Relaxed structures from a DFT study of MoO2Cl2 adsorbed on bare Ti(0001)

They can include metastable forms and reference structures, such as a clean host or a free molecule. Learned potentials proposed many of the starting structures, and made any amorphous part.

A slab (Cl2MoO2Ti64, net moment 7.2 μB), relaxed in r2SCAN+rVV10 with the first 32 atoms held:
69
Lattice="11.7103 0 0 -5.8552 10.1414 0 0 0 28" pbc="T T F"
Ti 0 1.69 5
Ti 2.928 1.69 5
Ti 5.855 1.69 5
Ti 8.783 1.69 5
Ti -1.464 4.226 5
Ti 1.464 4.226 5
Ti 4.391 4.226 5
Ti 7.319 4.226 5
Ti -2.928 6.761 5
Ti 0 6.761 5
Ti 2.928 6.761 5
Ti 5.855 6.761 5
Ti -4.391 9.296 5
Ti -1.464 9.296 5
Ti 1.464 9.296 5
Ti 4.391 9.296 5
Ti 1.464 0.845 7.313
Ti 4.391 0.845 7.313
Ti 7.319 0.845 7.313
Ti 10.246 0.845 7.313
Ti 0 3.381 7.313
Ti 2.928 3.381 7.313
Ti 5.855 3.381 7.313
Ti 8.783 3.381 7.313
Ti -1.464 5.916 7.313
Ti 1.464 5.916 7.313
Ti 4.391 5.916 7.313
Ti 7.319 5.916 7.313
Ti -2.928 8.451 7.313
Ti 0 8.451 7.313
Ti 2.928 8.451 7.313
Ti 5.855 8.451 7.313
Ti 0.134 1.749 9.669
Ti 2.985 1.706 9.68
Ti 8.693 1.743 9.651
Ti 4.402 4.236 9.741
Ti -2.933 6.759 9.717
Ti -0.018 6.76 9.735
Ti 4.376 9.139 9.658
Ti 5.854 1.66 9.795
Ti -1.474 4.069 9.809
Ti 1.405 4.246 9.791
Ti 7.366 4.235 9.835
Ti 2.845 6.778 9.809
Ti 5.889 6.785 9.782
Ti -4.487 9.285 9.798
Ti -1.495 9.307 9.767
Ti 1.527 9.311 9.778
Ti 10.338 0.861 11.676
Ti 4.316 0.835 11.939
Ti 1.603 0.879 11.865
Ti 2.912 3.394 11.904
Ti -1.497 5.868 11.873
Ti 4.378 5.943 11.905
Ti -2.965 8.406 11.946
Ti 5.809 3.409 12.004
Ti 1.399 5.899 11.978
Ti 7.332 5.963 11.959
Ti 0.005 8.45 11.962
Ti 7.294 0.864 12.07
Ti -0.043 3.299 12.11
Ti 8.802 3.291 12.148
Ti 5.765 8.524 12.115
Ti 2.997 8.557 12.125
O 10.308 2.342 13.138
O 4.504 9.517 13.199
Mo 8.987 0.824 13.712
Cl 7.215 2.619 14.035
Cl 1.409 9.164 14.046

A slab (Cl2MoO2Ti64, net moment 9.7 μB), relaxed in rev-vdW-DF2 with the first 32 atoms held:
69
Lattice="11.6682 0 0 -5.8341 10.1049 0 0 0 27.8992" pbc="T T F"
Ti 0 1.684 4.982
Ti 2.917 1.684 4.982
Ti 5.834 1.684 4.982
Ti 8.751 1.684 4.982
Ti -1.459 4.211 4.982
Ti 1.459 4.211 4.982
Ti 4.375 4.211 4.982
Ti 7.293 4.211 4.982
Ti -2.917 6.737 4.982
Ti 0 6.737 4.982
Ti 2.917 6.737 4.982
Ti 5.834 6.737 4.982
Ti -4.375 9.262 4.982
Ti -1.459 9.262 4.982
Ti 1.459 9.262 4.982
Ti 4.375 9.262 4.982
Ti 1.459 0.842 7.287
Ti 4.375 0.842 7.287
Ti 7.293 0.842 7.287
Ti 10.209 0.842 7.287
Ti 0 3.369 7.287
Ti 2.918 3.369 7.287
Ti 5.834 3.369 7.287
Ti 8.751 3.369 7.287
Ti -1.459 5.895 7.287
Ti 1.459 5.895 7.287
Ti 4.375 5.895 7.287
Ti 7.293 5.895 7.287
Ti -2.917 8.421 7.287
Ti 0 8.421 7.287
Ti 2.918 8.421 7.287
Ti 5.834 8.421 7.287
Ti 5.83 1.632 9.568
Ti -0.004 1.742 9.569
Ti -0.006 6.732 9.622
Ti -2.882 6.751 9.611
Ti 2.869 6.753 9.606
Ti 3.037 1.745 9.653
Ti 8.625 1.743 9.654
Ti -1.44 4.125 9.739
Ti 1.438 4.125 9.736
Ti 4.32 4.261 9.69
Ti 7.344 4.26 9.688
Ti -4.418 9.166 9.67
Ti 4.403 9.161 9.671
Ti -1.547 9.303 9.722
Ti 1.535 9.302 9.727
Ti 5.831 6.767 9.755
Ti 1.547 0.892 11.724
Ti 10.128 0.891 11.726
Ti 5.841 3.341 11.733
Ti 4.505 0.88 11.848
Ti 7.167 0.883 11.848
Ti -1.454 5.913 11.789
Ti 1.454 5.914 11.785
Ti 4.311 5.947 11.81
Ti 7.355 5.939 11.814
Ti -0.007 8.389 11.792
Ti -2.964 8.329 11.899
Ti 2.966 8.331 11.901
Ti 2.897 3.357 12.033
Ti 8.775 3.358 12.034
Ti 0.002 3.346 12.115
Ti 5.836 8.579 12.109
O 1.518 2.449 13.087
O 10.156 2.451 13.087
Mo 0.002 1.09 13.62
Cl -4.087 9.432 13.895
Cl 4.093 9.432 13.895

A slab (Cl2MoO2Ti64, net moment 2.9 μB), relaxed in vdW-DF2 with the first 32 atoms held:
69
Lattice="11.8977 0 0 -5.9488 10.3037 0 0 0 28.448" pbc="T T F"
Ti 0 1.717 5.08
Ti 2.975 1.717 5.08
Ti 5.949 1.717 5.08
Ti 8.924 1.717 5.08
Ti -1.487 4.294 5.08
Ti 1.487 4.294 5.08
Ti 4.461 4.294 5.08
Ti 7.436 4.294 5.08
Ti -2.975 6.869 5.08
Ti 0 6.869 5.08
Ti 2.975 6.869 5.08
Ti 5.949 6.869 5.08
Ti -4.461 9.445 5.08
Ti -1.487 9.445 5.08
Ti 1.487 9.445 5.08
Ti 4.461 9.445 5.08
Ti 1.487 0.859 7.43
Ti 4.461 0.859 7.43
Ti 7.436 0.859 7.43
Ti 10.41 0.859 7.43
Ti 0 3.435 7.43
Ti 2.975 3.435 7.43
Ti 5.949 3.435 7.43
Ti 8.924 3.435 7.43
Ti -1.487 6.011 7.43
Ti 1.487 6.011 7.43
Ti 4.461 6.011 7.43
Ti 7.436 6.011 7.43
Ti -2.975 8.586 7.43
Ti 0 8.586 7.43
Ti 2.975 8.586 7.43
Ti 5.949 8.586 7.43
Ti 5.947 1.686 9.756
Ti -0.001 1.773 9.761
Ti 3.074 1.771 9.838
Ti 8.82 1.77 9.839
Ti -2.944 6.889 9.812
Ti -0.003 6.866 9.806
Ti 2.934 6.889 9.806
Ti -1.47 4.215 9.929
Ti 1.468 4.216 9.927
Ti 4.405 4.328 9.878
Ti 7.491 4.328 9.876
Ti 5.946 6.879 9.933
Ti -4.497 9.34 9.873
Ti 4.485 9.337 9.874
Ti -1.571 9.47 9.906
Ti 1.559 9.472 9.911
Ti 1.553 0.902 11.968
Ti 10.353 0.902 11.97
Ti 5.956 3.417 11.978
Ti -1.474 6.034 12.02
Ti 1.476 6.034 12.018
Ti 4.394 6.042 12.039
Ti 7.501 6.035 12.043
Ti -0.006 8.551 12.029
Ti 4.592 0.889 12.05
Ti 7.312 0.894 12.053
Ti -3 8.497 12.167
Ti 3.001 8.496 12.165
Ti 2.962 3.419 12.265
Ti 8.94 3.421 12.267
Ti 5.949 8.683 12.321
Ti 0.003 3.423 12.361
O 1.548 2.506 13.333
O 10.356 2.51 13.334
Mo 0.001 1.091 13.92
Cl -4.172 9.514 14.262
Cl 4.166 9.523 14.259
